Relaxed crystal structures

Y3Th (P63/mmc), relaxed in r2SCAN:
{"group": "P6_3/mmc", "cell": {"a": 7.291, "c": 5.809}, "sites": [["Y", "6h", 0.8322, 0.6644, 0.25], ["Th", "2c", "1/3", "2/3", 0.25]]}
